Relaxed point defects in AgAu3Sc4O8 (Pmma)

Each is one defect in a periodic cell, named by the atoms that it adds and removes. Nearby atoms may have rearranged, and its site needn't be the most stable one. Unless it was free, the lattice is the bulk crystal's, which may come from another functional.

O in place of one Ag atom (Ag7Au24O65Sc32, charge -3), loosely relaxed in r2SCAN:
128
Lattice="0 -12.8972 0 0 -6.4486 -11.1706 12.2529 -6.4486 0" pbc="T T T"
Sc 12.25 -25.766 -11.151
Sc 6.105 -16.112 -11.16
Sc 6.134 -12.897 -11.161
Sc 6.114 -9.671 -11.162
Sc 6.031 -19.338 -11.125
O 11.194 -24.097 -10.29
O 11.175 -20.958 -10.278
O 7.112 -17.705 -10.252
Au 9.136 -17.735 -10.265
O 11.156 -17.744 -10.286
O 7.202 -14.527 -10.263
O 11.295 -14.495 -10.259
O 7.158 -11.282 -10.263
Au 9.182 -11.251 -10.268
O 7.088 -20.96 -10.221
Au 9.131 -20.951 -10.243
Au 9.262 -14.505 -10.237
O 1.013 -9.869 -9.455
Au 3.081 -9.95 -9.47
O 0.999 -6.201 -9.475
O 5.12 -19.291 -9.333
Au 3.054 -16.058 -9.314
O 5.102 -16.074 -9.299
O 1.013 -16.046 -9.327
O 0.914 -12.907 -9.337
O 5.21 -12.924 -9.308
Ag 3.058 -12.839 -9.345
O 5.124 -9.751 -9.335
Sc 12.202 -20.917 -8.402
Sc 6.054 -17.778 -8.393
Sc 12.188 -17.721 -8.402
Sc 6.201 -14.488 -8.381
Sc 6.16 -11.303 -8.379
O 2.655 -7.956 -8.434
Sc 5.885 -8.001 -8.393
Sc 0.754 -7.948 -8.428
Sc 0.012 -4.866 -8.419
Ag 9.136 -19.36 -7.453
Au 9.244 -16.098 -7.467
O 11.285 -16.091 -7.473
Ag 9.293 -12.97 -7.498
O 11.396 -12.911 -7.472
O 7.112 -9.635 -7.461
Au 9.156 -9.646 -7.453
O 11.199 -22.544 -7.449
O 7.04 -19.363 -7.447
O 11.235 -19.338 -7.43
O 7.181 -16.136 -7.444
O 7.163 -12.893 -7.419
Au 3.055 -17.714 -6.489
O 5.095 -17.713 -6.488
O 1.025 -14.497 -6.54
Au 3.07 -14.496 -6.544
O 5.118 -14.509 -6.532
O 1.018 -11.256 -6.531
Au 3.06 -11.27 -6.521
O 5.11 -11.28 -6.514
O 1.024 -4.796 -6.508
O 5.125 -8.066 -6.423
O 1.031 -8.046 -6.263
Au 3.09 -8.031 -6.181
Sc 0.004 -16.107 -5.614
Sc 6.128 -16.12 -5.599
Sc 12.191 -16.087 -5.619
Sc 0.01 -12.874 -5.613
Sc 6.129 -12.892 -5.595
Sc 12.199 -12.882 -5.61
Sc 6.139 -9.663 -5.588
Sc 6.132 -6.449 -5.581
O 11.235 -20.945 -4.683
O 7.153 -17.71 -4.657
Au 9.184 -17.727 -4.667
O 11.211 -17.73 -4.674
O 7.126 -14.513 -4.654
O 7.15 -11.281 -4.654
Au 9.182 -11.264 -4.663
O 11.207 -11.231 -4.67
Au 9.205 -8.047 -4.657
Au 9.153 -14.493 -4.64
O 11.167 -14.499 -4.634
O 7.174 -8.067 -4.635
O 0.967 -12.881 -3.759
Au 3.059 -16.113 -3.729
O 5.106 -16.118 -3.729
Ag 3.061 -12.861 -3.734
O 5.159 -12.89 -3.743
O 0.99 -9.665 -3.722
Au 3.052 -9.661 -3.718
O 5.123 -9.674 -3.709
Ag 3.055 -6.455 -3.729
O 0.933 -6.423 -3.726
O 5.183 -6.441 -3.714
O 1.016 -3.207 -3.743
Sc 12.245 -17.733 -2.811
Sc 0.002 -14.467 -2.804
Sc 6.109 -14.481 -2.78
Sc 12.248 -14.471 -2.816
Sc 6.12 -11.302 -2.781
Sc 12.247 -11.295 -2.805
Sc 6.125 -8.038 -2.792
Sc 6.121 -4.853 -2.786
O 11.273 -19.328 -1.891
O 7.14 -16.11 -1.861
Au 9.181 -16.104 -1.865
O 11.215 -16.1 -1.871
O 11.248 -12.887 -1.864
Au 9.176 -9.66 -1.871
O 11.207 -9.653 -1.909
Ag 9.193 -6.439 -1.86
O 7.069 -12.896 -1.829
Ag 9.161 -12.895 -1.839
O 7.14 -9.67 -1.846
O 7.107 -6.449 -1.845
Au 3.043 -11.252 -0.959
O 1.013 -11.231 -0.975
O 0.991 -4.829 -0.959
Au 3.046 -4.848 -0.951
O 1.01 -1.617 -0.954
Au 3.038 -14.505 -0.947
O 5.075 -14.528 -0.933
O 5.079 -11.25 -0.935
O 5.099 -8.056 -0.921
O 1.018 -8.04 -0.944
Au 3.056 -8.039 -0.932
O 5.11 -4.843 -0.936
Sc 12.235 -12.878 -0.012
Sc 0.015 -9.651 -0.014
Sc 12.181 -9.65 -0.009

O in place of one Ag atom (Ag7Au24O65Sc32, charge -2, atomic moments summing to 0.9 μB), loosely relaxed in r2SCAN:
128
Lattice="0 -12.8972 0 0 -6.4486 -11.1706 12.2529 -6.4486 0" pbc="T T T"
Sc 6.116 -16.108 -11.165
Sc 0.042 -19.332 -11.137
Sc 6.026 -19.338 -11.132
O 11.222 -24.13 -10.269
O 11.185 -20.955 -10.269
O 11.157 -17.753 -10.277
O 7.108 -17.709 -10.254
Au 9.134 -17.738 -10.261
O 7.202 -14.514 -10.266
O 7.168 -11.279 -10.264
Au 9.2 -11.262 -10.262
O 7.095 -20.955 -10.227
Au 9.139 -20.948 -10.246
Au 9.262 -14.494 -10.232
O 11.301 -14.494 -10.225
Au 3.062 -9.921 -9.573
O 1.008 -9.85 -9.485
O 5.104 -9.739 -9.36
O 1.034 -6.293 -9.416
O 5.106 -19.302 -9.331
O 1.021 -16.061 -9.323
Au 3.061 -16.057 -9.314
O 5.107 -16.072 -9.305
O 0.939 -12.9 -9.329
Ag 3.062 -12.895 -9.32
O 5.189 -12.906 -9.315
Sc 12.207 -20.927 -8.397
Sc 6.05 -17.777 -8.396
Sc 12.199 -17.728 -8.405
Sc 6.2 -14.485 -8.386
Sc 6.16 -11.295 -8.387
Sc 0.589 -8.002 -8.396
Sc 5.908 -8 -8.398
Sc 0.049 -4.883 -8.41
O 2.62 -8.24 -8.277
O 11.206 -22.56 -7.456
O 7.042 -19.361 -7.451
Ag 9.142 -19.355 -7.462
O 7.193 -16.13 -7.453
Au 9.262 -16.075 -7.48
O 11.32 -16.047 -7.494
Ag 9.286 -12.954 -7.506
O 11.395 -12.931 -7.474
O 7.11 -9.627 -7.469
Au 9.16 -9.646 -7.466
O 11.245 -19.331 -7.437
O 7.156 -12.882 -7.431
Au 3.054 -17.699 -6.484
O 5.094 -17.705 -6.493
O 1.025 -14.496 -6.538
Au 3.07 -14.496 -6.543
O 5.118 -14.508 -6.539
Au 3.058 -11.273 -6.518
O 5.103 -11.271 -6.525
O 1.017 -11.249 -6.531
O 1.02 -4.799 -6.493
O 5.1 -8.052 -6.429
O 1.027 -8.017 -6.262
Au 3.069 -7.972 -6.157
Sc 12.25 -22.55 -5.612
Sc 6.137 -19.337 -5.587
Sc 6.136 -16.115 -5.606
Sc 12.195 -16.086 -5.603
Sc 0.014 -12.872 -5.611
Sc 6.123 -12.886 -5.602
Sc 12.173 -12.87 -5.592
Sc 6.14 -9.659 -5.595
O 11.229 -20.936 -4.684
O 7.156 -17.709 -4.662
Au 9.187 -17.719 -4.671
O 11.215 -17.721 -4.672
O 7.129 -14.504 -4.663
O 7.143 -11.272 -4.661
Au 9.174 -11.257 -4.667
O 11.2 -11.223 -4.661
Au 9.198 -8.036 -4.666
Au 9.154 -14.488 -4.644
O 11.171 -14.501 -4.626
O 7.164 -8.063 -4.645
O 0.967 -12.876 -3.754
Au 3.06 -16.103 -3.735
O 5.106 -16.114 -3.737
Ag 3.061 -12.874 -3.733
O 5.156 -12.886 -3.748
O 1.002 -9.664 -3.722
Au 3.052 -9.659 -3.712
O 5.106 -9.667 -3.723
O 0.941 -6.42 -3.725
Ag 3.055 -6.414 -3.701
O 5.172 -6.435 -3.721
O 1.016 -3.203 -3.742
Sc 12.24 -17.738 -2.798
Sc -0.001 -14.463 -2.806
Sc 6.112 -14.476 -2.789
Sc 6.119 -11.301 -2.786
Sc 0.001 -8.021 -2.804
Sc 6.12 -8.033 -2.793
Sc -0.001 -4.841 -2.804
Sc 6.121 -4.846 -2.794
O 11.282 -19.33 -1.864
O 7.146 -16.109 -1.872
Au 9.186 -16.102 -1.87
O 11.221 -16.102 -1.867
O 11.259 -12.885 -1.859
O 7.135 -9.665 -1.858
Au 9.169 -9.655 -1.883
O 11.2 -9.652 -1.917
O 7.104 -6.443 -1.854
Ag 9.196 -6.436 -1.853
O 7.07 -12.89 -1.834
Ag 9.167 -12.89 -1.841
Au 3.04 -14.508 -0.964
O 1.021 -11.235 -0.96
Au 3.049 -11.242 -0.959
O 0.997 -4.824 -0.955
Au 3.048 -4.846 -0.961
O 1.009 -1.631 -0.954
O 5.077 -14.529 -0.941
O 5.08 -11.244 -0.939
O 5.098 -8.052 -0.924
O 1.021 -8.047 -0.936
Au 3.058 -8.038 -0.929
O 5.104 -4.837 -0.94
Sc 6.135 -16.114 -0.004
Sc 12.246 -12.881 -0.01
Sc 0.003 -9.658 -0.005
Sc 12.143 -9.656 -0.022
Sc 6.135 -6.444 0

O in place of one Sc atom (Ag8Au24O65Sc31, charge -3), loosely relaxed in r2SCAN:
128
Lattice="0 -12.8972 0 0 -6.4486 -11.1706 12.2529 -6.4486 0" pbc="T T T"
Sc 12.25 -19.441 -11.165
Sc 6.203 -19.344 -11.155
Sc 6.274 -16.094 -11.152
Sc 12.249 -16.108 -11.162
Sc 6.08 -12.883 -11.164
Sc 6.011 -9.658 -11.165
Sc 12.15 -25.657 -11.141
O 7.046 -11.235 -10.267
O 7.111 -21.008 -10.247
Au 9.153 -20.926 -10.208
O 7.198 -17.734 -10.196
Au 9.231 -17.729 -10.217
O 11.245 -17.701 -10.232
O 7.168 -14.454 -10.216
Au 9.205 -14.497 -10.22
O 11.224 -14.519 -10.231
O 11.127 -20.772 -10.124
Au 9.068 -11.355 -10.142
O 11.008 -11.552 -9.953
Ag 3.065 -19.314 -9.339
O 5.168 -19.335 -9.329
O 5.162 -16.113 -9.345
O 0.987 -12.88 -9.305
Ag 3.055 -12.922 -9.303
O 5.141 -12.897 -9.299
O 1.013 -9.656 -9.29
Au 3.036 -9.655 -9.279
O 5.071 -9.655 -9.267
O 0.989 -6.431 -9.34
Au 3.112 -16.115 -9.249
O 1.138 -16.102 -9.018
Sc 12.244 -20.977 -8.446
Sc 6.13 -20.931 -8.374
Sc 12.241 -17.762 -8.377
Sc 0.011 -17.692 -8.429
Sc 6.107 -17.743 -8.373
Sc 6.117 -14.482 -8.37
Sc 12.246 -14.446 -8.377
Sc 6.122 -11.296 -8.376
O 11.203 -22.554 -7.413
O 7.089 -19.338 -7.43
Ag 9.197 -19.349 -7.445
O 11.285 -19.323 -7.42
O 7.142 -16.113 -7.437
Au 9.193 -16.104 -7.441
O 11.227 -16.103 -7.441
O 7.087 -12.886 -7.428
Ag 9.206 -12.875 -7.429
O 11.305 -12.903 -7.395
O 7.129 -9.666 -7.438
Au 9.177 -9.659 -7.429
Au 3.056 -17.724 -6.49
O 5.102 -17.717 -6.504
O 1.023 -14.491 -6.469
Au 3.05 -14.493 -6.491
O 5.099 -14.514 -6.503
O 1.026 -11.25 -6.502
Au 3.053 -11.265 -6.506
O 5.098 -11.269 -6.503
O 1.042 -8.073 -6.505
Au 3.064 -8.054 -6.505
O 5.103 -8.059 -6.504
O 1.03 -4.815 -6.469
Sc 6.127 -19.339 -5.581
Sc 12.243 -19.334 -5.577
Sc 0.004 -16.101 -5.59
Sc 6.134 -16.114 -5.581
Sc 12.223 -16.104 -5.559
Sc 6.123 -12.894 -5.583
Sc 6.117 -9.663 -5.581
Sc 0.011 -6.433 -5.578
O 7.133 -17.72 -4.65
Au 9.179 -17.732 -4.683
O 11.205 -17.722 -4.683
O 7.138 -14.508 -4.651
Au 9.193 -14.48 -4.69
O 11.226 -14.475 -4.712
O 7.155 -11.268 -4.673
Au 9.196 -11.268 -4.66
O 7.141 -8.061 -4.654
O 11.213 -20.963 -4.641
O 11.22 -11.253 -4.648
Au 9.186 -8.05 -4.65
O 0.951 -12.879 -3.759
Ag 3.043 -12.866 -3.777
Au 3.048 -16.107 -3.726
O 5.091 -16.112 -3.738
O 5.156 -12.867 -3.73
O 1.033 -9.679 -3.714
Au 3.063 -9.681 -3.709
O 5.115 -9.677 -3.715
Ag 3.049 -6.453 -3.711
O 0.966 -6.419 -3.738
O 5.149 -6.445 -3.734
O 1.019 -3.211 -3.716
Sc 6.083 -14.481 -2.786
Sc 0.042 -14.444 -2.772
Sc 6.176 -11.292 -2.796
Sc 6.106 -8.035 -2.784
Sc -0.001 -4.861 -2.772
Sc 6.105 -4.844 -2.784
Sc 12.152 -17.667 -2.703
Sc 0.01 -8.057 -2.719
O 11.015 -16.018 -2.282
Au 9.071 -16.083 -1.994
O 11.233 -19.366 -1.864
O 7.104 -12.913 -1.866
Ag 9.192 -12.934 -1.861
Au 9.222 -9.651 -1.878
O 11.24 -9.653 -1.865
O 7.189 -9.64 -1.895
O 7.042 -16.111 -1.825
O 11.257 -12.87 -1.848
O 7.065 -6.431 -1.841
Ag 9.158 -6.419 -1.848
O 1.391 -11.828 -1.248
Au 3.294 -11.402 -1.005
Au 3.109 -8.022 -0.954
O 1.138 -7.84 -1.048
Au 3.03 -14.519 -0.914
O 5.073 -14.459 -0.918
O 5.272 -11.222 -0.89
O 5.153 -8.109 -0.897
O 1.003 -4.798 -0.916
Au 3.017 -4.828 -0.928
O 5.051 -4.838 -0.938
O 1.008 -1.639 -0.902
O 0.42 -10.84 -0.685

O in place of one Sc atom (Ag8Au24O65Sc31, charge -5), relaxed in r2SCAN:
128
Lattice="0 -12.8972 0 0 -6.4486 -11.1706 12.2529 -6.4486 0" pbc="T T T"
Sc 6.064 -16.12 -11.163
Sc 6.084 -9.658 -11.163
O 11.226 -20.905 -10.25
O 11.187 -17.718 -10.264
O 7.06 -14.515 -10.251
O 7.149 -20.968 -10.243
Au 9.202 -20.921 -10.246
O 7.124 -17.71 -10.24
Au 9.169 -17.731 -10.241
O 7.099 -11.259 -10.228
O 11.111 -23.912 -10.091
Au 9.136 -11.147 -10.112
Au 9.077 -14.563 -9.958
O 11.017 -14.797 -9.688
Ag 3.086 -19.315 -9.374
O 5.174 -19.345 -9.316
O 1.041 -16.072 -9.307
Au 3.059 -16.094 -9.29
O 5.103 -16.126 -9.273
O 0.972 -12.864 -9.32
Ag 3.052 -12.866 -9.306
O 5.148 -12.887 -9.291
O 1.033 -9.661 -9.339
Au 3.046 -9.655 -9.329
O 5.102 -9.651 -9.287
O 1.079 -6.381 -9.146
Sc 6.144 -20.934 -8.375
Sc 12.241 -20.91 -8.391
Sc 6.134 -17.746 -8.369
Sc 12.234 -17.682 -8.422
Sc 6.153 -14.485 -8.37
Sc 6.117 -11.297 -8.366
Sc 0.15 -7.979 -8.401
Sc 0.002 -4.881 -8.444
O 11.249 -22.518 -7.417
O 7.115 -19.339 -7.441
Ag 9.217 -19.303 -7.431
O 11.299 -19.314 -7.44
O 7.161 -16.127 -7.435
Au 9.239 -16.14 -7.383
O 7.088 -12.884 -7.422
Ag 9.209 -12.897 -7.423
O 11.3 -12.871 -7.4
O 7.159 -9.667 -7.446
Au 9.219 -9.645 -7.425
O 11.277 -16.15 -7.348
Au 3.088 -17.718 -6.508
O 5.14 -17.726 -6.486
O 1.057 -14.486 -6.532
Au 3.082 -14.49 -6.508
O 5.13 -14.524 -6.489
O 1.082 -11.28 -6.546
Au 3.093 -11.286 -6.516
O 5.131 -11.26 -6.485
O 5.158 -8.057 -6.494
O 1.105 -8.04 -6.473
Au 3.121 -8.035 -6.497
O 1.066 -4.795 -6.51
Sc 6.184 -19.333 -5.572
Sc 0.035 -16.102 -5.563
Sc 6.175 -16.12 -5.568
Sc 6.135 -12.894 -5.567
Sc 0.086 -9.654 -5.595
Sc 6.168 -9.669 -5.569
Sc 0.026 -6.426 -5.605
Sc 0.017 -12.879 -5.542
O 11.287 -17.645 -4.769
O 11.222 -20.967 -4.707
O 7.209 -17.719 -4.651
Au 9.264 -17.707 -4.684
O 11.256 -14.504 -4.662
O 7.19 -11.284 -4.675
Au 9.256 -11.309 -4.691
O 11.288 -11.296 -4.697
O 7.179 -8.065 -4.653
Au 9.212 -8.054 -4.702
O 7.171 -14.505 -4.64
Au 9.225 -14.499 -4.649
O 1.108 -9.608 -3.759
O 1.069 -6.507 -3.786
Ag 3.141 -6.464 -3.752
O 1.09 -3.217 -3.797
Au 3.102 -16.117 -3.749
O 5.16 -16.135 -3.716
O 1 -12.908 -3.749
Ag 3.066 -12.942 -3.669
O 5.181 -12.878 -3.716
Au 3.132 -9.656 -3.728
O 5.179 -9.673 -3.708
O 5.23 -6.433 -3.726
Sc 6.22 -17.751 -2.769
Sc 6.111 -14.486 -2.771
Sc 0.098 -11.3 -2.777
Sc 6.227 -11.304 -2.776
Sc 0.05 -8.037 -2.785
Sc 6.199 -8.022 -2.766
Sc 0.259 -4.847 -2.8
Sc 11.869 -7.919 -2.587
O 10.987 -19.011 -2.475
O 11.173 -10.064 -2.125
Au 9.168 -9.894 -1.973
Au 9.213 -16.081 -1.856
O 11.238 -16.054 -1.878
Ag 9.261 -12.891 -1.9
O 11.361 -12.914 -1.893
O 7.158 -16.095 -1.827
O 7.126 -12.928 -1.832
O 7.135 -9.663 -1.813
O 7.109 -6.436 -1.812
Ag 9.253 -6.367 -1.198
O 1.026 -1.825 -1.107
Au 3 -14.584 -1.002
Au 3.086 -11.235 -0.958
O 1.113 -11.07 -1.006
O 10.64 -8.098 -0.967
O 5.082 -14.503 -0.915
O 5.133 -11.302 -0.94
O 5.1 -8.06 -0.944
O 1.044 -8.034 -0.901
Au 3.059 -8.04 -0.921
O 1.06 -4.83 -0.885
Au 3.067 -4.82 -0.91
O 5.116 -4.81 -0.94
Sc 11.891 -9.385 -0.082
Sc 12.241 -16.191 -0.007
Sc 6.13 -12.899 -0.001
Sc 0.002 -6.389 -0.025
Sc 6.115 -6.438 0

O in place of one Sc atom (Ag8Au24O65Sc31, charge -4, atomic moments summing to 0.9 μB), relaxed in r2SCAN:
128
Lattice="0 -12.8972 0 0 -6.4486 -11.1706 12.2529 -6.4486 0" pbc="T T T"
Sc 6.131 -19.346 -11.168
Sc 6.102 -16.119 -11.158
Sc 6.12 -12.886 -11.166
Sc 6.058 -9.653 -11.157
O 11.222 -20.904 -10.261
O 11.197 -17.715 -10.273
O 7.143 -20.97 -10.243
Au 9.195 -20.912 -10.246
O 7.14 -17.716 -10.233
Au 9.179 -17.731 -10.237
O 7.076 -14.508 -10.224
O 7.093 -11.245 -10.218
O 11.103 -23.902 -10.088
Au 9.125 -11.103 -10.075
Au 9.092 -14.528 -9.958
O 11.057 -14.7 -9.836
Ag 3.093 -19.308 -9.353
O 1.016 -9.657 -9.376
O 5.178 -19.341 -9.313
O 1.041 -16.073 -9.309
Au 3.062 -16.094 -9.291
O 5.108 -16.127 -9.284
O 0.972 -12.871 -9.329
Ag 3.052 -12.872 -9.31
O 5.146 -12.885 -9.291
Au 3.034 -9.65 -9.336
O 5.089 -9.648 -9.278
O 1.086 -6.378 -9.134
Sc 6.141 -20.932 -8.368
Sc 12.234 -20.916 -8.4
Sc 6.134 -17.744 -8.364
Sc 12.25 -17.692 -8.429
Sc 6.126 -14.485 -8.358
Sc 6.109 -11.294 -8.358
Sc 0.137 -7.973 -8.428
Sc 0.002 -4.878 -8.444
O 11.244 -22.521 -7.414
O 7.113 -19.338 -7.434
Ag 9.214 -19.304 -7.432
O 11.297 -19.312 -7.448
O 7.16 -16.12 -7.431
Au 9.23 -16.133 -7.395
O 11.268 -16.135 -7.399
O 7.086 -12.885 -7.419
Ag 9.201 -12.888 -7.406
O 11.289 -12.877 -7.411
O 7.155 -9.666 -7.437
Au 9.212 -9.641 -7.411
O 1.073 -11.272 -6.552
Au 3.085 -17.718 -6.499
O 5.135 -17.723 -6.484
O 1.054 -14.491 -6.541
Au 3.079 -14.488 -6.507
O 5.124 -14.521 -6.476
Au 3.088 -11.276 -6.511
O 5.126 -11.262 -6.473
O 1.086 -8.055 -6.489
O 5.146 -8.055 -6.489
Au 3.106 -8.039 -6.497
O 1.061 -4.801 -6.505
Sc 6.172 -19.333 -5.567
Sc 0.042 -16.108 -5.574
Sc 6.167 -16.121 -5.561
Sc 0.025 -12.879 -5.566
Sc 6.144 -12.893 -5.562
Sc 0.052 -9.658 -5.607
Sc 6.158 -9.665 -5.563
Sc 0.022 -6.436 -5.617
O 11.224 -20.965 -4.719
O 7.21 -17.717 -4.651
Au 9.261 -17.709 -4.676
O 11.284 -17.669 -4.743
O 11.247 -14.507 -4.667
O 7.192 -11.28 -4.658
Au 9.252 -11.307 -4.672
O 11.287 -11.298 -4.681
O 7.183 -8.064 -4.656
Au 9.213 -8.051 -4.707
O 7.168 -14.508 -4.632
Au 9.217 -14.5 -4.643
O 0.992 -12.929 -3.753
O 1.099 -9.621 -3.779
O 1.073 -6.516 -3.796
O 1.079 -3.201 -3.783
Au 3.099 -16.113 -3.734
O 5.155 -16.142 -3.706
Ag 3.064 -12.948 -3.676
O 5.174 -12.884 -3.717
O 5.173 -9.661 -3.699
Au 3.126 -9.65 -3.73
Ag 3.15 -6.477 -3.746
O 5.241 -6.438 -3.709
Sc 6.238 -17.755 -2.76
Sc 6.107 -14.489 -2.767
Sc 0.126 -11.304 -2.772
Sc 6.184 -11.306 -2.775
Sc 0.052 -8.051 -2.794
Sc 6.223 -8.021 -2.759
Sc 0.278 -4.871 -2.815
Sc 11.934 -7.944 -2.658
O 11.059 -19.064 -2.351
O 11.222 -10.044 -2.08
Au 9.209 -9.924 -1.986
Au 9.212 -16.082 -1.853
O 11.24 -16.072 -1.888
Ag 9.256 -12.915 -1.898
O 11.363 -12.913 -1.906
O 7.158 -16.089 -1.814
O 7.122 -12.921 -1.834
O 7.171 -9.685 -1.829
O 7.145 -6.439 -1.797
O 10.427 -8.2 -1.133
Ag 9.335 -6.264 -1.106
O 0.977 -1.796 -1.086
Au 2.971 -14.562 -0.985
Au 3.096 -11.229 -0.952
O 1.125 -11.061 -1.011
O 5.056 -14.494 -0.915
O 5.14 -11.289 -0.926
O 5.121 -8.067 -0.939
O 1.052 -8.036 -0.913
Au 3.074 -8.045 -0.92
O 1.06 -4.822 -0.889
Au 3.07 -4.82 -0.91
O 5.117 -4.819 -0.938
Sc 11.931 -9.436 -0.084
Sc 12.245 -16.189 -0.009
Sc 0.009 -6.403 -0.034

O in place of one Au atom (Ag8Au23O65Sc32, charge -1), loosely relaxed in r2SCAN:
128
Lattice="0 -12.8972 0 0 -6.4486 -11.1706 12.2529 -6.4486 0" pbc="T T T"
Sc 6.158 -22.57 -11.166
Sc 0.024 -19.347 -11.168
Sc 6.132 -19.344 -11.169
Sc 0 -12.904 -11.156
Sc 6.133 -12.894 -11.164
Sc 0.23 -16.157 -11.117
Sc 6.075 -16.121 -11.114
Au 9.209 -20.963 -10.26
O 11.242 -20.978 -10.273
O 7.157 -17.747 -10.254
Au 9.188 -17.737 -10.252
O 7.151 -14.491 -10.252
Au 9.179 -14.502 -10.258
O 11.21 -14.528 -10.272
O 11.301 -24.135 -10.233
O 7.168 -20.965 -10.242
O 11.224 -17.718 -10.248
O 7.194 -11.276 -10.246
Au 9.25 -11.263 -10.24
O 1.672 -17.033 -9.722
Ag 3.066 -19.498 -9.34
O 5.15 -19.355 -9.33
O 5.162 -16.118 -9.312
O 0.941 -12.874 -9.293
O 5.145 -12.88 -9.326
Ag 3.045 -12.808 -9.299
O 1.013 -9.673 -9.303
Au 3.064 -9.685 -9.306
O 5.114 -9.678 -9.315
O 0.973 -6.585 -9.331
O 1.117 -15.798 -9.185
Sc 6.13 -20.927 -8.378
Sc 12.121 -20.88 -8.351
Sc 0.165 -17.733 -8.412
Sc 6.06 -17.706 -8.407
Sc 6.058 -14.531 -8.403
Sc 12.186 -14.487 -8.378
Sc -0.001 -11.284 -8.375
Sc 6.152 -11.316 -8.381
Ag 9.198 -12.857 -7.466
O 11.307 -12.843 -7.46
O 11.24 -22.59 -7.441
O 7.076 -19.336 -7.439
Ag 9.156 -19.306 -7.427
O 11.241 -19.302 -7.407
O 7.138 -16.116 -7.416
Au 9.172 -16.115 -7.426
O 11.212 -16.128 -7.428
O 7.096 -12.908 -7.44
O 7.154 -9.668 -7.444
Au 9.199 -9.683 -7.444
Au 3.075 -17.724 -6.483
O 5.095 -17.722 -6.495
O 1 -14.49 -6.503
Au 3.038 -14.496 -6.504
O 5.074 -14.513 -6.496
O 1.029 -11.269 -6.506
Au 3.068 -11.282 -6.514
O 5.106 -11.275 -6.517
O 1.012 -8.067 -6.516
Au 3.053 -8.061 -6.514
O 5.093 -8.07 -6.511
O 1.05 -4.819 -6.488
Sc 6.125 -19.34 -5.592
Sc -0.001 -16.115 -5.592
Sc 6.115 -16.116 -5.584
Sc 0.01 -12.887 -5.569
Sc 6.132 -12.901 -5.596
Sc 12.246 -12.89 -5.595
Sc 0.01 -9.665 -5.579
Sc 6.122 -9.671 -5.588
O 11.222 -20.966 -4.658
O 7.147 -17.721 -4.655
Au 9.18 -17.725 -4.654
O 11.214 -17.713 -4.672
O 7.154 -14.518 -4.661
Au 9.19 -14.506 -4.654
O 11.226 -14.513 -4.654
O 7.155 -11.273 -4.666
Au 9.192 -11.279 -4.659
O 11.23 -11.273 -4.655
O 7.15 -8.068 -4.663
Au 9.186 -8.06 -4.657
Au 3.066 -16.114 -3.718
O 5.107 -16.118 -3.71
O 0.956 -12.895 -3.731
Ag 3.062 -12.886 -3.733
O 5.166 -12.897 -3.737
O 1.013 -9.677 -3.721
Au 3.059 -9.67 -3.725
O 5.105 -9.67 -3.726
O 0.968 -6.454 -3.739
Ag 3.065 -6.459 -3.732
O 5.161 -6.447 -3.73
O 1.024 -3.223 -3.726
Sc 12.251 -20.941 -2.791
Sc 12.193 -17.753 -2.788
Sc 6.135 -14.486 -2.792
Sc 12.248 -14.497 -2.775
Sc 6.137 -11.299 -2.787
Sc 6.138 -8.045 -2.784
Sc 0.012 -4.861 -2.792
Sc 6.131 -4.854 -2.789
O 7.178 -16.121 -1.863
O 7.103 -12.9 -1.853
O 7.15 -9.671 -1.856
Au 9.189 -9.679 -1.865
O 11.234 -9.683 -1.862
O 7.098 -6.442 -1.851
O 11.269 -19.368 -1.841
Au 9.23 -16.117 -1.827
O 11.278 -16.119 -1.79
Ag 9.196 -12.896 -1.849
O 11.292 -12.895 -1.845
Ag 9.186 -6.458 -1.836
O 1.053 -11.349 -1.041
Au 3.086 -11.339 -1.017
Au 3.074 -14.523 -0.937
O 5.114 -14.531 -0.926
O 5.109 -11.286 -0.935
O 5.108 -8.057 -0.929
O 1.065 -8.047 -0.93
Au 3.088 -8.044 -0.935
O 1.035 -4.83 -0.922
Au 3.073 -4.83 -0.924
O 5.113 -4.814 -0.919
O 1.034 -1.631 -0.934
Sc 0.006 -3.226 -0.002
